Relaxed structures: SrSnO3/La0.5Bi0.5Ga0.25Sc0.75O3 on SrSnO3(001)

Each layer is strained to the substrate's lattice, and an alloy is one ordered cell. In a superlattice, the layers' middles were held while the interfaces relaxed.

Bulk La0.5Bi0.5Ga0.25Sc0.75O3, strained in its (001) plane, started from a⁻a⁻c⁺ tilts (La0.5Bi0.5Ga0.25Sc0.75O3), relaxed in r2SCAN:
{"group": "P-1", "cell": {"a": 5.723, "b": 5.723, "c": 7.944, "alpha": 90.05, "beta": 90.22, "gamma": 90.0}, "sites": [["Bi", "2i", 0.4621, 0.9929, 0.242], ["Ga", "1a", 0, 0, 0], ["La", "2i", 0.0386, 0.4938, 0.7512], ["O", "2i", 0.0337, 0.088, 0.2409], ["O", "2i", 0.1907, 0.6905, 0.4601], ["O", "2i", 0.1989, 0.7083, 0.0438], ["O", "2i", 0.292, 0.1962, 0.9482], ["O", "2i", 0.3015, 0.1994, 0.5603], ["O", "2i", 0.4759, 0.6071, 0.7513], ["Sc", "1b", 0, 0, 0.5], ["Sc", "1e", 0.5, 0.5, 0], ["Sc", "1h", 0.5, 0.5, 0.5]]}

Bulk La0.5Bi0.5Ga0.25Sc0.75O3, strained in its (001) plane, started from a⁻a⁻c⁻ tilts (La0.5Bi0.5Ga0.25Sc0.75O3), relaxed in r2SCAN:
{"group": "P-1", "cell": {"a": 5.723, "b": 5.723, "c": 8.053, "alpha": 90.16, "beta": 90.67, "gamma": 90.0}, "sites": [["Bi", "2i", 0.4422, 0.9963, 0.2409], ["Ga", "1a", 0, 0, 0], ["La", "2i", 0.0225, 0.4883, 0.2478], ["O", "2i", 0.0457, 0.9196, 0.2416], ["O", "2i", 0.1895, 0.6906, 0.5377], ["O", "2i", 0.2093, 0.7209, 0.9562], ["O", "2i", 0.2688, 0.2161, 0.0423], ["O", "2i", 0.2944, 0.204, 0.4484], ["O", "2i", 0.469, 0.5872, 0.2495], ["Sc", "1b", 0, 0, 0.5], ["Sc", "1e", 0.5, 0.5, 0], ["Sc", "1h", 0.5, 0.5, 0.5]]}

A superlattice of the two layers (6 Bi, 3 Ga, 5 La, 72 O, 8 Sc, 13 Sn and 13 Sr atoms), relaxed in r2SCAN:
120
Lattice="5.723 0 0 0 5.723 0 -0.0172 -0.085 48.1356" pbc="T T T"
O 4.505 4.122 0.316
O 4.102 1.265 0.35
Bi 0.009 2.468 1.796
O 0.436 0.219 1.895
O 2.314 2.951 1.94
La 2.925 5.494 1.994
O 4.489 4.064 3.514
O 3.953 1.1 3.637
Sc 2.889 2.86 3.969
Sc 5.69 5.673 3.992
O 1.744 4.612 4.254
O 1.133 1.706 4.434
La 2.816 0.186 5.952
O 3.465 2.683 5.965
Bi 0.048 3.009 5.999
O 5.214 5.534 6.036
O 1.117 1.642 7.532
O 1.664 4.555 7.595
Sc 2.855 2.831 7.944
Ga 5.717 5.692 7.944
O 4.047 1.106 8.292
O 4.594 4.019 8.355
O 0.496 0.155 9.857
Bi 5.675 2.606 9.866
O 2.241 2.961 9.919
La 2.889 5.463 9.92
O 4.573 3.953 11.437
O 3.942 1.046 11.598
Sc 2.852 2.815 11.915
Sc 5.714 5.677 11.915
O 1.762 4.584 12.232
O 1.132 1.677 12.394
La 2.815 0.167 13.91
O 3.463 2.67 13.912
Bi 0.03 3.024 13.964
O 5.208 5.476 13.973
O 1.066 1.643 15.515
O 1.635 4.537 15.548
Sc 2.886 2.819 15.886
Ga 5.674 5.641 15.867
O 4.006 1.067 16.213
O 4.536 4.032 16.308
O 0.454 0.172 17.776
Bi 0.049 2.475 17.816
O 2.277 2.91 17.856
La 2.869 5.439 17.86
O 3.917 1.008 19.515
O 4.626 3.846 19.607
Sc 5.706 5.672 19.838
Sc 2.807 2.768 19.871
O 1.02 1.713 20.133
O 1.686 4.514 20.104
Bi 5.632 3.114 21.634
Sr 2.8 0.099 21.874
O 3.366 2.704 21.888
O 5.297 5.429 21.882
O 1.227 1.535 23.511
O 1.619 4.399 23.594
Sn 2.851 2.775 23.892
Sn 5.705 5.643 23.891
O 4.083 1.152 24.199
O 4.447 4.041 24.238
O 0.396 0.015 25.901
Sr 5.67 2.623 25.894
O 2.439 2.832 25.905
Sr 2.888 5.475 25.914
O 4.1 1.165 27.639
O 4.46 4.026 27.628
Sn 2.845 2.772 27.92
Sn -0.01 5.638 27.919
O 1.239 1.52 28.227
O 1.599 4.384 28.208
Sr 2.816 0.064 29.937
O 3.235 2.703 29.94
Sr 0.015 2.928 29.936
O 5.32 5.556 29.939
O 1.227 1.531 31.671
O 1.6 4.392 31.671
Sn 2.844 2.776 31.957
Sn 5.706 5.638 31.957
O 4.088 1.161 32.242
O 4.462 4.022 32.242
O 0.367 -0.009 33.979
Sr 5.675 2.625 33.979
O 2.46 2.853 33.979
Sr 2.875 5.487 33.979
O 4.088 1.161 35.715
O 4.462 4.022 35.715
Sn 2.844 2.776 36.001
Sn 5.706 5.638 36.001
O 1.227 1.531 36.287
O 1.6 4.392 36.287
Sr 2.813 0.066 38.024
O 3.228 2.7 38.024
Sr 0.014 2.928 38.024
O 5.322 5.562 38.024
O 1.224 1.535 39.771
O 1.601 4.398 39.769
Sn 2.844 2.78 40.045
Sn 5.704 5.64 40.055
O 4.086 1.164 40.339
O 4.461 4.024 40.339
O 0.357 -0.008 42.089
Sr 5.671 2.63 42.078
O 2.462 2.858 42.071
Sr 2.872 5.492 42.073
O 4.08 1.162 43.822
O 4.462 4.026 43.839
Sn 5.705 -0.073 44.13
Sn 2.838 2.782 44.086
O 1.219 1.549 44.387
O 1.609 4.404 44.388
Sr 2.844 0.07 46.106
O 3.223 2.679 46.111
Sr -0.001 2.965 46.116
O 5.339 5.57 46.169
O 1.1 1.629 47.918
O 1.65 4.49 47.858
Sn 2.819 2.798 48.092
Ga 0.037 5.59 48.073
